Relaxed structures: R-3m SmSI(0001) on P-4m2 InGaAs2(100) [zincblende (110)]

8 cells of SmSI(0001) on 6 of InGaAs2(100), with [10-10] along [010]; the film is strained by +4.6% and −2.4% in the plane and −0.5% along its normal. The learned potential PET-MAD placed the film on the substrate, for up to three pairs of terminations. DFT then relaxed up to 6 Å on each side of the interface, with the rest of the substrate held and the rest of the film rigid, and the same atoms of each slab alone.

The interface (72 As, 36 Ga, 32 I, 36 In, 32 S and 32 Sm atoms), relaxed in r2SCAN+rVV10:
240
Lattice="8.2574 0 0 0 17.7871 0 0 0 57.6" pbc="T T F"
As 4.125 1.472 6.644
As 8.254 1.472 6.644
As 4.125 7.401 6.644
As 8.254 7.401 6.644
As 4.125 13.33 6.644
As 8.254 13.33 6.644
Ga 2.061 2.571 7.413
Ga 6.189 2.571 7.413
Ga 2.061 8.5 7.413
Ga 6.189 8.5 7.413
Ga 2.061 14.429 7.413
Ga 6.189 14.429 7.413
In 0.001 0.029 8.879
In 4.13 0.029 8.879
In 0.001 5.958 8.879
In 4.13 5.958 8.879
In 0.001 11.887 8.879
In 4.13 11.887 8.879
As 2.063 4.346 9.074
As 6.192 4.346 9.074
As 2.063 10.274 9.074
As 6.192 10.274 9.074
As 2.063 16.204 9.074
As 6.192 16.204 9.074
As 0.002 1.565 11.05
As 4.13 1.565 11.05
As 0.002 7.494 11.05
As 4.13 7.494 11.05
As 0.002 13.423 11.05
As 4.13 13.423 11.05
Ga 2.066 2.944 11.115
Ga 6.195 2.944 11.115
Ga 2.066 8.873 11.115
Ga 6.195 8.873 11.115
Ga 2.066 14.802 11.115
Ga 6.195 14.802 11.115
In 0 0 13.151
In 4.129 0 13.151
As 2.064 4.327 13.151
As 6.193 4.327 13.151
In 0 5.929 13.151
In 4.129 5.929 13.151
As 2.064 10.256 13.151
As 6.193 10.256 13.151
In 0 11.858 13.151
In 4.129 11.858 13.151
As 2.064 16.185 13.151
As 6.193 16.185 13.151
As 0 1.602 15.215
As 4.129 1.602 15.215
Ga 2.064 2.965 15.215
Ga 6.193 2.965 15.215
As 0 7.531 15.215
As 4.129 7.531 15.215
Ga 2.064 8.893 15.215
Ga 6.193 8.893 15.215
As 0 13.46 15.215
As 4.129 13.46 15.215
Ga 2.064 14.823 15.215
Ga 6.193 14.823 15.215
In 0 0 17.28
In 4.129 0 17.28
As 2.064 4.327 17.28
As 6.193 4.327 17.28
In 0 5.929 17.28
In 4.129 5.929 17.28
As 2.064 10.256 17.28
As 6.193 10.256 17.28
In 0 11.858 17.28
In 4.129 11.858 17.28
As 2.064 16.185 17.28
As 6.193 16.185 17.28
As 0 1.602 19.344
As 4.129 1.602 19.344
Ga 2.064 2.965 19.344
Ga 6.193 2.965 19.344
As 0 7.531 19.344
As 4.129 7.531 19.344
Ga 2.064 8.893 19.344
Ga 6.193 8.893 19.344
As 0 13.46 19.344
As 4.129 13.46 19.344
Ga 2.064 14.823 19.344
Ga 6.193 14.823 19.344
In 0 0 21.408
In 4.129 0 21.408
As 2.064 4.327 21.408
As 6.193 4.327 21.408
In 0 5.929 21.408
In 4.129 5.929 21.408
As 2.064 10.256 21.408
As 6.193 10.256 21.408
In 0 11.858 21.408
In 4.129 11.858 21.408
As 2.064 16.185 21.408
As 6.193 16.185 21.408
As 0 1.602 23.473
As 4.129 1.602 23.473
Ga 2.064 2.965 23.473
Ga 6.193 2.965 23.473
As 0 7.531 23.473
As 4.129 7.531 23.473
Ga 2.064 8.893 23.473
Ga 6.193 8.893 23.473
As 0 13.46 23.473
As 4.129 13.46 23.473
Ga 2.064 14.823 23.473
Ga 6.193 14.823 23.473
In 4.124 0.007 25.539
As 2.056 4.317 25.534
As 6.192 4.316 25.535
In 4.125 5.924 25.528
In 8.252 5.934 25.539
As 2.059 10.245 25.533
As 6.189 10.245 25.535
In 4.124 11.855 25.532
In 8.253 11.858 25.533
As 2.065 16.175 25.535
As 6.184 16.176 25.531
In 8.254 17.781 25.527
As 4.12 1.628 27.623
As 8.249 1.609 27.613
Ga 2.046 2.998 27.639
Ga 6.194 3 27.645
As 4.119 7.545 27.611
As 8.249 7.544 27.631
Ga 2.057 8.925 27.639
Ga 6.183 8.924 27.641
As 4.12 13.463 27.623
As 8.249 13.483 27.614
Ga 2.063 14.855 27.642
Ga 6.177 14.854 27.634
In 4.116 5.53 29.225
In 8.243 11.475 29.236
In 8.248 17.383 29.234
In 8.247 5.557 29.29
In 4.119 11.464 29.265
In 4.117 17.422 29.27
As 2.053 4.11 29.825
As 6.181 4.115 29.831
As 2.041 10.042 29.822
As 6.193 10.036 29.827
As 2.064 15.971 29.828
As 6.171 15.971 29.816
I 4.088 0.393 32.839
I 8.223 7.02 32.815
I 4.084 13.667 32.842
I 8.199 2.544 32.893
I 4.064 9.224 32.947
I 8.204 11.531 32.902
I 4.065 4.842 32.961
I 8.19 15.923 32.977
Sm 1.275 0.363 34.886
Sm 5.433 2.595 34.876
Sm 1.293 4.796 34.869
Sm 5.41 7.04 34.893
Sm 1.308 9.255 34.868
Sm 5.41 11.471 34.876
Sm 1.295 13.714 34.888
Sm 5.432 15.914 34.867
S 6.846 0.361 35.61
S 2.741 2.576 35.599
S 6.873 4.817 35.598
S 2.716 7.027 35.614
S 6.881 9.255 35.591
S 2.73 11.482 35.605
S 6.856 13.692 35.61
S 2.752 15.934 35.592
S 1.197 0.361 37.664
S 5.326 2.585 37.664
S 1.197 4.808 37.664
S 5.326 7.031 37.664
S 1.197 9.255 37.664
S 5.326 11.478 37.664
S 1.197 13.702 37.664
S 5.326 15.925 37.664
Sm 6.768 0.361 38.401
Sm 2.639 2.584 38.401
Sm 6.768 4.808 38.401
Sm 2.639 7.031 38.401
Sm 6.768 9.254 38.401
Sm 2.639 11.478 38.401
Sm 6.768 13.701 38.401
Sm 2.639 15.924 38.401
I 3.953 0.362 40.395
I 8.082 2.586 40.395
I 3.953 4.809 40.395
I 8.082 7.032 40.395
I 3.953 9.256 40.395
I 8.082 11.479 40.395
I 3.953 13.703 40.395
I 8.082 15.926 40.395
I 1.319 0.36 43.72
I 5.447 2.584 43.72
I 1.319 4.807 43.72
I 5.447 7.031 43.72
I 1.319 9.254 43.72
I 5.447 11.477 43.72
I 1.319 13.701 43.72
I 5.447 15.924 43.72
Sm 6.762 0.361 45.717
Sm 2.633 2.585 45.717
Sm 6.762 4.808 45.717
Sm 2.633 7.032 45.717
Sm 6.762 9.255 45.717
Sm 2.633 11.479 45.717
Sm 6.762 13.702 45.717
Sm 2.633 15.925 45.717
S 4.073 0.361 46.453
S 8.201 2.584 46.453
S 4.073 4.808 46.453
S 8.201 7.031 46.453
S 4.073 9.254 46.453
S 8.201 11.478 46.453
S 4.073 13.701 46.453
S 8.201 15.925 46.453
S 6.668 0.359 48.467
S 2.539 2.583 48.467
S 6.668 4.806 48.467
S 2.539 7.029 48.467
S 6.668 9.253 48.467
S 2.539 11.476 48.467
S 6.668 13.699 48.467
S 2.539 15.923 48.467
Sm 3.974 0.358 49.159
Sm 8.102 2.581 49.159
Sm 3.974 4.805 49.159
Sm 8.102 7.028 49.159
Sm 3.974 9.251 49.159
Sm 8.102 11.475 49.159
Sm 3.974 13.698 49.159
Sm 8.102 15.922 49.159
I 1.151 0.36 51.086
I 5.279 2.583 51.086
I 1.151 4.806 51.086
I 5.279 7.03 51.086
I 1.151 9.253 51.086
I 5.279 11.476 51.086
I 1.151 13.7 51.086
I 5.279 15.923 51.086

The strained slab of R-3m SmSI(0001) alone (32 I, 32 S and 32 Sm atoms), relaxed in r2SCAN+rVV10:
96
Lattice="8.2574 0 0 0 17.7871 0 0 0 32" pbc="T T F"
I 4.064 0.359 6.827
I 8.193 2.583 6.827
I 4.064 4.806 6.827
I 8.193 7.03 6.827
I 4.064 9.253 6.827
I 8.193 11.476 6.827
I 4.064 13.7 6.827
I 8.193 15.923 6.827
Sm 1.272 0.359 8.813
Sm 5.401 2.583 8.813
Sm 1.272 4.806 8.813
Sm 5.401 7.03 8.813
Sm 1.272 9.253 8.813
Sm 5.401 11.476 8.813
Sm 1.272 13.7 8.813
Sm 5.401 15.923 8.813
S 6.843 0.36 9.543
S 2.715 2.583 9.543
S 6.843 4.806 9.543
S 2.715 7.03 9.543
S 6.843 9.253 9.543
S 2.715 11.476 9.543
S 6.843 13.7 9.543
S 2.715 15.923 9.543
S 1.176 0.359 11.607
S 5.305 2.582 11.607
S 1.176 4.806 11.607
S 5.305 7.029 11.607
S 1.176 9.252 11.607
S 5.305 11.476 11.607
S 1.176 13.699 11.607
S 5.305 15.923 11.607
Sm 6.747 0.358 12.344
Sm 2.618 2.582 12.344
Sm 6.747 4.805 12.344
Sm 2.618 7.028 12.344
Sm 6.747 9.252 12.344
Sm 2.618 11.475 12.344
Sm 6.747 13.698 12.344
Sm 2.618 15.922 12.344
I 3.932 0.36 14.338
I 8.06 2.583 14.338
I 3.932 4.806 14.338
I 8.06 7.03 14.338
I 3.932 9.253 14.338
I 8.06 11.477 14.338
I 3.932 13.7 14.338
I 8.06 15.923 14.338
I 1.297 0.358 17.664
I 5.426 2.581 17.664
I 1.297 4.805 17.664
I 5.426 7.028 17.664
I 1.297 9.251 17.664
I 5.426 11.475 17.664
I 1.297 13.698 17.664
I 5.426 15.922 17.664
Sm 6.74 0.359 19.66
Sm 2.612 2.582 19.66
Sm 6.74 4.806 19.66
Sm 2.612 7.029 19.66
Sm 6.74 9.253 19.66
Sm 2.612 11.476 19.66
Sm 6.74 13.699 19.66
Sm 2.612 15.923 19.66
S 4.051 0.358 20.397
S 8.18 2.582 20.397
S 4.051 4.805 20.397
S 8.18 7.029 20.397
S 4.051 9.252 20.397
S 8.18 11.475 20.397
S 4.051 13.699 20.397
S 8.18 15.922 20.397
S 6.646 0.357 22.41
S 2.518 2.58 22.41
S 6.646 4.803 22.41
S 2.518 7.027 22.41
S 6.646 9.25 22.41
S 2.518 11.474 22.41
S 6.646 13.697 22.41
S 2.518 15.92 22.41
Sm 3.952 0.355 23.102
Sm 8.081 2.579 23.102
Sm 3.952 4.802 23.102
Sm 8.081 7.026 23.102
Sm 3.952 9.249 23.102
Sm 8.081 11.472 23.102
Sm 3.952 13.696 23.102
Sm 8.081 15.919 23.102
I 1.129 0.357 25.03
I 5.258 2.58 25.03
I 1.129 4.804 25.03
I 5.258 7.027 25.03
I 1.129 9.251 25.03
I 5.258 11.474 25.03
I 1.129 13.697 25.03
I 5.258 15.921 25.03

The interface (72 As, 36 Ga, 32 I, 36 In, 32 S and 32 Sm atoms), relaxed in r2SCAN+rVV10:
240
Lattice="8.2574 0 0 0 17.7871 0 0 0 57.6" pbc="T T F"
As 2.058 4.101 6.592
As 6.187 4.101 6.592
As 2.058 10.031 6.592
As 6.187 10.031 6.592
As 2.058 15.96 6.592
As 6.187 15.96 6.592
In 4.123 5.509 7.23
In 8.252 5.509 7.23
In 4.123 11.438 7.23
In 8.252 11.438 7.23
In 4.123 17.367 7.23
In 8.252 17.367 7.23
As 0 1.605 8.838
As 4.129 1.605 8.838
Ga 2.066 2.978 8.791
Ga 6.194 2.978 8.791
As 0 7.534 8.838
As 4.129 7.534 8.838
Ga 2.066 8.907 8.791
Ga 6.194 8.907 8.791
As 0 13.463 8.838
As 4.129 13.463 8.838
Ga 2.066 14.836 8.791
Ga 6.194 14.836 8.791
As 2.065 4.307 10.907
As 6.194 4.307 10.907
In 0.001 5.923 10.93
In 4.13 5.923 10.93
As 2.065 10.236 10.907
As 6.194 10.236 10.907
In 0.001 11.852 10.93
In 4.13 11.852 10.93
As 2.065 16.165 10.907
As 6.194 16.165 10.907
In 0.001 17.781 10.93
In 4.13 17.781 10.93
As 0 1.602 12.979
As 4.129 1.602 12.979
Ga 2.064 2.965 12.979
Ga 6.193 2.965 12.979
As 0 7.531 12.979
As 4.129 7.531 12.979
Ga 2.064 8.893 12.979
Ga 6.193 8.893 12.979
As 0 13.46 12.979
As 4.129 13.46 12.979
Ga 2.064 14.823 12.979
Ga 6.193 14.823 12.979
In 0 0 15.044
In 4.129 0 15.044
As 2.064 4.327 15.044
As 6.193 4.327 15.044
In 0 5.929 15.044
In 4.129 5.929 15.044
As 2.064 10.256 15.044
As 6.193 10.256 15.044
In 0 11.858 15.044
In 4.129 11.858 15.044
As 2.064 16.185 15.044
As 6.193 16.185 15.044
As 0 1.602 17.108
As 4.129 1.602 17.108
Ga 2.064 2.965 17.108
Ga 6.193 2.965 17.108
As 0 7.531 17.108
As 4.129 7.531 17.108
Ga 2.064 8.893 17.108
Ga 6.193 8.893 17.108
As 0 13.46 17.108
As 4.129 13.46 17.108
Ga 2.064 14.823 17.108
Ga 6.193 14.823 17.108
In 0 0 19.172
In 4.129 0 19.172
As 2.064 4.327 19.172
As 6.193 4.327 19.172
In 0 5.929 19.172
In 4.129 5.929 19.172
As 2.064 10.256 19.172
As 6.193 10.256 19.172
In 0 11.858 19.172
In 4.129 11.858 19.172
As 2.064 16.185 19.172
As 6.193 16.185 19.172
As 0 1.602 21.237
As 4.129 1.602 21.237
Ga 2.064 2.965 21.237
Ga 6.193 2.965 21.237
As 0 7.531 21.237
As 4.129 7.531 21.237
Ga 2.064 8.893 21.237
Ga 6.193 8.893 21.237
As 0 13.46 21.237
As 4.129 13.46 21.237
Ga 2.064 14.823 21.237
Ga 6.193 14.823 21.237
In 0 0 23.301
In 4.129 0 23.301
As 2.064 4.327 23.301
As 6.193 4.327 23.301
In 0 5.929 23.301
In 4.129 5.929 23.301
As 2.064 10.256 23.301
As 6.193 10.256 23.301
In 0 11.858 23.301
In 4.129 11.858 23.301
As 2.064 16.185 23.301
As 6.193 16.185 23.301
Ga 2.063 2.947 25.333
Ga 6.191 2.943 25.333
Ga 2.063 8.871 25.331
Ga 6.192 8.877 25.334
Ga 2.063 14.805 25.334
Ga 6.192 14.802 25.332
As -0.001 1.567 25.409
As 4.126 1.568 25.408
As 4.13 7.497 25.409
As 8.254 7.497 25.408
As 0 13.426 25.409
As 4.126 13.426 25.408
As 6.189 4.339 27.382
As 2.062 4.36 27.371
As 2.061 10.271 27.376
As 6.19 10.289 27.374
As 2.061 16.206 27.38
As 6.19 16.211 27.371
In 4.125 0.026 27.568
In 8.255 0.026 27.571
In 4.133 5.956 27.571
In 8.247 5.954 27.567
In 0.004 11.885 27.571
In 4.119 11.884 27.568
Ga 2.057 2.572 29.019
Ga 6.189 2.554 29.037
Ga 2.059 8.485 29.029
Ga 6.189 8.501 29.023
Ga 2.061 14.42 29.033
Ga 6.188 14.423 29.02
As 0.006 1.467 29.8
As 4.111 1.471 29.793
As 4.134 7.401 29.798
As 8.243 7.398 29.793
As 4.126 13.326 29.795
As 8.251 13.33 29.797
I 2.04 3.113 32.893
I 6.169 5.278 32.877
I 6.177 9.76 32.854
I 2.03 11.943 32.917
I 6.158 14.23 32.945
I 2.049 16.408 32.852
I 6.154 0.837 32.958
I 2.025 7.534 32.973
Sm 3.386 0.854 34.882
Sm 7.501 3.079 34.891
Sm 3.383 5.309 34.896
Sm 7.511 7.522 34.882
Sm 3.372 9.754 34.899
Sm 7.515 11.975 34.886
Sm 3.377 14.192 34.885
Sm 7.506 16.427 34.902
S 0.705 0.86 35.61
S 4.817 3.081 35.619
S 0.691 5.298 35.62
S 4.833 7.531 35.611
S 0.682 9.75 35.624
S 4.829 11.971 35.613
S 0.697 14.199 35.614
S 4.812 16.416 35.625
S 3.285 0.857 37.677
S 7.413 3.08 37.677
S 3.285 5.304 37.677
S 7.413 7.527 37.677
S 3.285 9.75 37.677
S 7.413 11.974 37.677
S 3.285 14.197 37.677
S 7.413 16.421 37.677
Sm 0.598 0.856 38.414
Sm 4.727 3.08 38.414
Sm 0.598 5.303 38.414
Sm 4.727 7.526 38.414
Sm 0.598 9.75 38.414
Sm 4.727 11.973 38.414
Sm 0.598 14.197 38.414
Sm 4.727 16.42 38.414
I 6.04 0.858 40.409
I 1.912 3.081 40.409
I 6.04 5.305 40.409
I 1.912 7.528 40.409
I 6.04 9.751 40.409
I 1.912 11.975 40.409
I 6.04 14.198 40.409
I 1.912 16.421 40.409
I 3.406 0.856 43.734
I 7.535 3.079 43.734
I 3.406 5.303 43.734
I 7.535 7.526 43.734
I 3.406 9.749 43.734
I 7.535 11.973 43.734
I 3.406 14.196 43.734
I 7.535 16.42 43.734
Sm 0.592 0.857 45.731
Sm 4.721 3.08 45.731
Sm 0.592 5.304 45.731
Sm 4.721 7.527 45.731
Sm 0.592 9.751 45.731
Sm 4.721 11.974 45.731
Sm 0.592 14.197 45.731
Sm 4.721 16.421 45.731
S 6.16 0.856 46.467
S 2.032 3.08 46.467
S 6.16 5.303 46.467
S 2.032 7.527 46.467
S 6.16 9.75 46.467
S 2.032 11.973 46.467
S 6.16 14.197 46.467
S 2.032 16.42 46.467
S 0.498 0.855 48.481
S 4.626 3.078 48.481
S 0.498 5.301 48.481
S 4.626 7.525 48.481
S 0.498 9.748 48.481
S 4.626 11.972 48.481
S 0.498 14.195 48.481
S 4.626 16.418 48.481
Sm 6.061 0.853 49.172
Sm 1.933 3.077 49.172
Sm 6.061 5.3 49.172
Sm 1.933 7.524 49.172
Sm 6.061 9.747 49.172
Sm 1.933 11.97 49.172
Sm 6.061 14.194 49.172
Sm 1.933 16.417 49.172
I 3.238 0.855 51.1
I 7.367 3.079 51.1
I 3.238 5.302 51.1
I 7.367 7.525 51.1
I 3.238 9.749 51.1
I 7.367 11.972 51.1
I 3.238 14.195 51.1
I 7.367 16.419 51.1
